Relaxed structures: P63/mmc MoSe2(0001) on P-3m1 Ge2Sb2Te5(0001)

7 cells of MoSe2(0001) on 4 of Ge2Sb2Te5(0001), with [1-540] along [11-20]; the film is strained by −3.1% and −3.1% in the plane and +1.9% along its normal. The learned potential PET-MAD placed the film on the substrate, for up to three pairs of terminations. DFT then relaxed up to 6 Å on each side of the interface, with the rest of the substrate held and the rest of the film rigid, and the same atoms of each slab alone.

The interface (16 Ge, 28 Mo, 16 Sb, 56 Se and 40 Te atoms), relaxed in r2SCAN+rVV10:
156
Lattice="8.4865 0 0 -4.2433 7.3495 0 0 0 71.68" pbc="T T F"
Te 2.125 1.227 6.606
Te 6.368 1.227 6.606
Te 0.003 4.902 6.606
Te 4.247 4.902 6.606
Sb 0.006 0.004 8.312
Sb 4.249 0.004 8.312
Sb -2.116 3.679 8.312
Sb 2.127 3.679 8.312
Te 0.002 2.452 10.328
Te 4.245 2.452 10.328
Te -2.12 6.127 10.328
Te 2.124 6.127 10.328
Ge 2.122 1.225 11.988
Ge 6.365 1.225 11.988
Ge 0 4.9 11.988
Ge 4.243 4.9 11.988
Te 0 0 13.707
Te 4.243 0 13.707
Te -2.122 3.675 13.707
Te 2.122 3.675 13.707
Ge 0 2.45 15.425
Ge 4.243 2.45 15.425
Ge -2.122 6.125 15.425
Ge 2.122 6.125 15.425
Te 2.122 1.225 17.085
Te 6.365 1.225 17.085
Te 0 4.9 17.085
Te 4.243 4.9 17.085
Sb 0 0 19.114
Sb 4.243 0 19.114
Sb -2.122 3.675 19.114
Sb 2.122 3.675 19.114
Te 0 2.45 20.817
Te 4.243 2.45 20.817
Te -2.122 6.125 20.817
Te 2.122 6.125 20.817
Te 2.122 1.225 23.927
Te 6.365 1.225 23.927
Te 0 4.9 23.927
Te 4.243 4.9 23.927
Sb 0 0 25.63
Sb 4.243 0 25.63
Sb -2.122 3.675 25.63
Sb 2.122 3.675 25.63
Te 0 2.45 27.659
Te 4.243 2.45 27.659
Te -2.122 6.125 27.659
Te 2.122 6.125 27.659
Ge 2.122 1.225 29.318
Ge 6.365 1.225 29.318
Ge 0 4.9 29.318
Ge 4.243 4.9 29.318
Te 0 0 31.037
Te 4.243 0 31.037
Te -2.122 3.675 31.037
Te 2.122 3.675 31.037
Ge 0 2.45 32.756
Ge 4.243 2.45 32.756
Ge -2.122 6.125 32.756
Ge 2.122 6.125 32.756
Te 2.143 1.215 34.429
Te 6.393 1.218 34.426
Te 0.014 4.892 34.431
Te 4.26 4.879 34.431
Sb 4.229 0.01 36.428
Sb 8.467 0.011 36.426
Sb 2.105 3.685 36.442
Sb 6.345 3.684 36.439
Te 0.015 2.413 38.142
Te 4.244 2.443 38.145
Te -2.082 6.128 38.13
Te 2.147 6.118 38.149
Se 7.767 0.301 41.654
Se 2.308 1.348 41.654
Se 5.35 2.4 41.67
Se -0.117 3.459 41.672
Se 2.918 4.495 41.657
Se -2.544 5.541 41.678
Se 0.484 6.599 41.657
Mo 2.308 6.249 43.346
Mo 4.127 1 43.351
Mo 7.162 2.049 43.358
Mo 1.702 3.099 43.352
Mo 4.731 4.147 43.362
Mo -0.724 5.202 43.363
Mo -3.148 7.299 43.353
Se 7.765 0.295 45.044
Se 2.31 1.349 45.044
Se 5.342 2.395 45.05
Se 2.911 4.5 45.046
Se 0.494 6.603 45.045
Se -0.112 3.449 45.051
Se -2.543 5.551 45.053
Se 4.126 1.003 48.319
Se 7.157 2.053 48.319
Se 1.702 3.103 48.319
Se 4.733 4.153 48.319
Se -0.723 5.202 48.319
Se 2.308 6.252 48.319
Se -3.148 7.302 48.319
Mo 7.763 0.303 50.012
Mo 2.307 1.353 50.012
Mo 5.338 2.403 50.012
Mo -0.117 3.453 50.012
Mo 2.914 4.502 50.012
Mo -2.542 5.552 50.012
Mo 0.489 6.602 50.012
Se 4.127 1.003 51.705
Se 7.157 2.053 51.705
Se 1.702 3.103 51.705
Se 4.733 4.153 51.705
Se -0.723 5.203 51.705
Se 2.308 6.253 51.705
Se -3.148 7.303 51.705
Se 7.766 0.302 55.009
Se 2.311 1.352 55.009
Se 5.342 2.402 55.009
Se -0.114 3.452 55.009
Se 2.917 4.502 55.009
Se -2.539 5.552 55.009
Se 0.492 6.602 55.009
Mo 4.13 1.003 56.701
Mo 7.161 2.053 56.701
Mo 1.705 3.102 56.701
Mo 4.736 4.152 56.701
Mo -0.72 5.202 56.701
Mo 2.311 6.252 56.701
Mo -3.145 7.302 56.701
Se 7.768 0.302 58.394
Se 2.312 1.352 58.394
Se 5.343 2.402 58.394
Se -0.113 3.452 58.394
Se 2.918 4.502 58.394
Se -2.538 5.552 58.394
Se 0.493 6.601 58.394
Se 4.133 1.004 61.699
Se 7.164 2.054 61.699
Se 1.709 3.104 61.699
Se 4.74 4.154 61.699
Se -0.716 5.204 61.699
Se 2.315 6.253 61.699
Se -3.141 7.303 61.699
Mo 7.771 0.304 63.382
Mo 2.315 1.354 63.382
Mo 5.346 2.404 63.382
Mo -0.11 3.454 63.382
Mo 2.921 4.504 63.382
Mo -2.534 5.554 63.382
Mo 0.497 6.604 63.382
Se 4.136 1.005 65.072
Se 7.167 2.055 65.072
Se 1.711 3.105 65.072
Se 4.742 4.155 65.072
Se -0.714 5.205 65.072
Se 2.317 6.255 65.072
Se -3.138 7.305 65.072

The strained slab of P63/mmc MoSe2(0001) alone (28 Mo and 56 Se atoms), relaxed in r2SCAN+rVV10:
84
Lattice="8.4865 0 0 -4.2433 7.3495 0 0 0 38.4" pbc="T T F"
Se 7.767 0.3 7.491
Se 2.312 1.35 7.491
Se 5.343 2.4 7.491
Se -0.113 3.45 7.491
Se 2.918 4.5 7.491
Se -2.538 5.55 7.491
Se 0.493 6.6 7.491
Mo 4.129 1 9.182
Mo 7.16 2.05 9.182
Mo 1.704 3.1 9.182
Mo 4.735 4.15 9.182
Mo -0.721 5.2 9.182
Mo 2.31 6.25 9.182
Mo -3.145 7.3 9.182
Se 7.767 0.3 10.875
Se 2.312 1.35 10.875
Se 5.343 2.4 10.875
Se -0.113 3.45 10.875
Se 2.918 4.5 10.875
Se -2.538 5.55 10.875
Se 0.493 6.6 10.875
Se 4.127 1.001 14.156
Se 7.158 2.051 14.156
Se 1.702 3.101 14.156
Se 4.733 4.151 14.156
Se -0.723 5.201 14.156
Se 2.308 6.251 14.156
Se -3.147 7.301 14.156
Mo 7.764 0.301 15.848
Mo 2.308 1.351 15.848
Mo 5.339 2.401 15.848
Mo -0.117 3.451 15.848
Mo 2.914 4.501 15.848
Mo -2.542 5.551 15.848
Mo 0.489 6.601 15.848
Se 4.127 1.002 17.541
Se 7.158 2.052 17.541
Se 1.702 3.102 17.541
Se 4.733 4.152 17.541
Se -0.722 5.202 17.541
Se 2.308 6.251 17.541
Se -3.147 7.301 17.541
Se 7.767 0.301 20.846
Se 2.311 1.351 20.846
Se 5.342 2.401 20.846
Se -0.114 3.451 20.846
Se 2.917 4.501 20.846
Se -2.538 5.551 20.846
Se 0.493 6.601 20.846
Mo 4.13 1.001 22.537
Mo 7.161 2.051 22.537
Mo 1.705 3.101 22.537
Mo 4.736 4.151 22.537
Mo -0.719 5.201 22.537
Mo 2.312 6.251 22.537
Mo -3.144 7.301 22.537
Se 7.768 0.3 24.23
Se 2.312 1.35 24.23
Se 5.343 2.4 24.23
Se -0.113 3.45 24.23
Se 2.918 4.5 24.23
Se -2.537 5.55 24.23
Se 0.494 6.6 24.23
Se 4.134 1.002 27.535
Se 7.165 2.052 27.535
Se 1.709 3.102 27.535
Se 4.74 4.152 27.535
Se -0.715 5.202 27.535
Se 2.315 6.252 27.535
Se -3.14 7.302 27.535
Mo 7.771 0.303 29.218
Mo 2.315 1.353 29.218
Mo 5.346 2.403 29.218
Mo -0.109 3.453 29.218
Mo 2.922 4.502 29.218
Mo -2.534 5.552 29.218
Mo 0.497 6.602 29.218
Se 4.136 1.004 30.908
Se 7.167 2.054 30.908
Se 1.712 3.104 30.908
Se 4.742 4.154 30.908
Se -0.713 5.204 30.908
Se 2.318 6.253 30.908
Se -3.138 7.303 30.908
